Relaxed structures from a DFT study of the reaction P-O + HF → P-F + H-O of one molecule with one P-O bond in borophosphosilicate glass with three B and two P to 14 Si (modelled as Si28B6P4O75)

They can include metastable forms, forms that only their symmetry keeps from distorting, and reference structures, such as a clean host or a free molecule. Many lattices were held, and may come from another functional. Learned potentials proposed many of the starting structures, and made any amorphous part.

A cell of the film with the gas or its products, at a minimum along the reaction's path (6 B, 1 F, 1 H, 75 O, 4 P and 28 Si atoms), relaxed in r2SCAN+rVV10:
115
Lattice="11.586 -0.1033 0.2494 -0.1051 11.793 0.2544 0.2481 0.2535 11.7058" pbc="T T T"
O 8.395 1.138 0.429
Si 7.3 2.347 0.417
O -0.037 9.667 0.427
Si 1.842 6.984 0.715
O 2.131 8.604 0.794
O 0.264 6.71 0.878
O 1.88 11.074 0.859
O 5.899 1.741 0.992
O 9.555 7.966 1.017
Si 5.402 10.303 1.184
O 6.999 10.622 1.239
O 7.78 3.573 1.329
B 5.93 7.659 1.347
O 5.165 8.768 1.617
O 0.07 0.913 1.723
O 9.565 5.419 1.785
Si 10.379 6.783 1.764
Si 1.437 0.093 1.914
O 2.714 6.272 1.881
O 2.582 1.156 2.249
O 4.741 11.324 2.256
Si 5.507 0.979 2.366
O 10.019 2.85 2.429
Si 8.939 4.048 2.351
O 6.14 6.786 2.374
Si 10.508 1.398 2.925
O 9.335 0.265 2.955
O 6.808 0.825 3.278
B 3.173 1.756 3.306
O 4.529 1.879 3.286
O 10.635 7.321 3.305
O 1.101 10.81 3.352
Si 2.721 6.271 3.503
O 8.252 4.319 3.784
Si 5.686 7.073 3.921
O 1.389 7.152 3.918
Si 8.096 0.226 3.993
O 2.56 4.822 4.15
O 4.071 6.947 4.06
O 2.479 2.253 4.362
O 11.273 5.13 4.421
P 11.473 6.573 4.399
O 6.09 8.549 4.395
O 10.971 1.559 4.496
B 1.49 10.534 4.622
O 6.479 6.021 4.834
O 7.742 10.522 4.783
O 2.74 10.885 5.044
Si 7.521 4.826 5.119
O 8.47 1.215 5.228
Si 2.814 3.613 5.179
Si 6.522 9.691 5.433
O 0.579 9.917 5.438
Si 9.937 1.644 5.74
O 4.348 3.74 5.662
O 11.097 7.343 5.686
O 5.288 10.718 5.668
O 6.714 3.599 5.782
B 5.487 3.152 6.152
O 8.646 5.311 6.203
Si 0.294 8.59 6.293
Si 3.79 10.735 6.274
O 9.967 3.057 6.477
O 1.818 3.604 6.455
O 1.674 7.976 6.828
O 6.998 9.011 6.822
O 10.338 0.525 6.871
O 3.695 0.179 7.02
O 5.441 2.111 7.024
O 3.594 9.358 7.076
Si 9.423 4.354 7.257
B 2.774 8.388 7.535
O 0.846 1.381 7.623
O 10.844 8.775 7.714
Si 1.689 2.776 7.838
Si 4.336 1.355 7.926
O 10.742 5.065 7.933
P 11.024 0.723 8.256
O 3.133 2.34 8.378
O 8.392 3.941 8.415
Si 7.254 9.333 8.38
O 8.708 10.03 8.577
O 3.1 7.752 8.682
O 0.832 3.686 8.863
O 5.829 4.438 8.928
O 1.048 6.115 8.898
Si 10.251 9.68 8.878
O 6.065 10.303 8.886
O 3.56 5.205 9.036
O 11.145 11.051 8.969
O 5.073 0.804 9.241
O 10.297 1.543 9.235
P 11.553 4.883 9.275
B 4.892 5.343 9.339
O 7.262 7.982 9.252
Si 2.558 6.437 9.429
Si 7.342 4.273 9.571
O 5.248 6.454 10.071
Si 5.853 11.39 10.066
O 7.7 5.664 10.339
O 10.437 8.882 10.266
O 2.007 10.118 10.31
Si 6.758 6.974 10.399
H 11.393 1.554 10.506
O 10.756 4.899 10.489
O 7.344 11.838 10.523
O 7.27 3.071 10.62
F 0.635 1.423 10.682
O 2.548 6.642 11.015
O 5.117 10.774 11.376
P 1.718 10.077 11.733
O 6.73 7.719 11.821
Si 10.344 9.42 11.783
O 9.505 10.782 11.753
Si 8.193 11.686 11.895

A cell of the film after the reaction (6 B, 1 F, 1 H, 75 O, 4 P and 28 Si atoms), relaxed in r2SCAN+rVV10:
115
Lattice="11.586 -0.1033 0.2494 -0.1051 11.793 0.2544 0.2481 0.2535 11.7058" pbc="T T T"
O 8.533 1.152 0.289
Si 7.483 2.391 0.429
O 2.216 8.732 0.53
Si 1.936 7.137 0.757
O 1.475 11.042 0.891
O 6.163 1.813 1.174
O 0.415 6.885 1.191
O 8.051 3.638 1.26
B 5.924 7.82 1.305
Si 5.431 10.486 1.29
O 7.035 10.755 1.295
O 9.706 8.123 1.392
O 5.197 8.93 1.66
O 9.727 5.545 1.915
O 2.966 6.645 1.893
O 11.318 0.538 2.12
Si 10.532 6.908 2.075
Si 9.153 4.109 2.338
O 6.172 6.876 2.26
Si 1.025 11.666 2.322
O 10.271 2.945 2.382
O 4.824 11.479 2.413
O 2.235 0.923 2.521
Si 5.453 1.2 2.483
O 4.203 2.13 2.869
Si 10.343 1.462 3.001
O 8.891 0.724 3.064
B 2.934 1.802 3.259
O 0.856 10.489 3.413
Si 2.967 6.425 3.488
O 10.783 7.267 3.669
O 6.436 1.214 3.777
O 8.446 4.233 3.788
O 2.938 4.872 3.842
Si 5.881 7.127 3.85
O 1.612 7.146 4.085
O 4.282 7.075 4.149
Si 7.819 0.531 4.263
O 6.396 8.579 4.271
O 2.435 2.396 4.38
P 0.158 6.555 4.369
O 11.626 5.006 4.47
O 10.843 1.578 4.553
O 6.696 6.025 4.681
B 1.123 10.305 4.745
O 7.471 10.786 4.902
Si 3.08 3.761 4.988
Si 7.715 4.85 5.078
O 2.308 10.746 5.26
O 4.637 3.621 5.362
Si 6.325 9.752 5.358
O 4.896 10.506 5.362
O 0.148 9.688 5.485
O 8.444 1.231 5.586
O 6.936 3.661 5.826
Si 9.967 1.645 5.91
O 11.447 7 6.026
B 5.706 3.139 6.055
O 8.819 5.36 6.171
Si 3.572 10.713 6.268
O 2.297 4.168 6.357
O 10.004 3.051 6.666
O 3.808 0.289 6.848
Si 11.633 8.409 6.838
O 6.596 9.112 6.811
O 10.622 0.531 6.935
O 1.045 2.003 6.889
O 5.612 2.154 6.985
Si 9.452 4.411 7.325
O 3.515 9.481 7.302
O 1.374 8.476 7.459
P 0.257 0.885 7.617
Si 1.964 3.176 7.585
F 1.065 11.469 7.593
Si 4.438 1.418 7.816
O 10.336 8.429 7.78
B 2.646 8.64 7.899
O 10.746 5.125 8.026
O 3.259 2.464 8.206
O 8.357 4.075 8.449
Si 6.846 9.246 8.389
O 8.324 9.832 8.636
O 1.026 3.834 8.717
O 3.107 7.837 8.902
O 5.786 4.471 9.011
O 1.016 6.232 8.98
Si 9.781 9.289 9.028
O 3.506 5.24 9.088
O 6.765 7.793 9.079
O 5.778 10.239 9.071
O 5.098 0.877 9.18
O 11.56 1.054 9.273
P 11.626 4.903 9.306
O 10.84 10.441 9.278
B 4.815 5.296 9.503
Si 2.534 6.48 9.54
Si 7.316 4.348 9.632
H 10.818 11.282 9.778
Si 5.781 11.455 10.132
O 2.239 10.545 10.228
O 7.654 5.744 10.406
O 5.122 6.274 10.427
O 10.893 4.727 10.546
Si 6.6 6.971 10.453
O 9.724 8.46 10.451
O 7.337 11.791 10.512
O 7.3 3.124 10.665
O 2.454 6.56 11.132
O 0.237 9.638 11.51
P 1.701 10.167 11.522
O 5.064 11.062 11.534
O 6.668 7.939 11.739
Si 10.221 9.272 11.773
O 9.522 10.727 11.793
Si 8.232 11.688 11.872
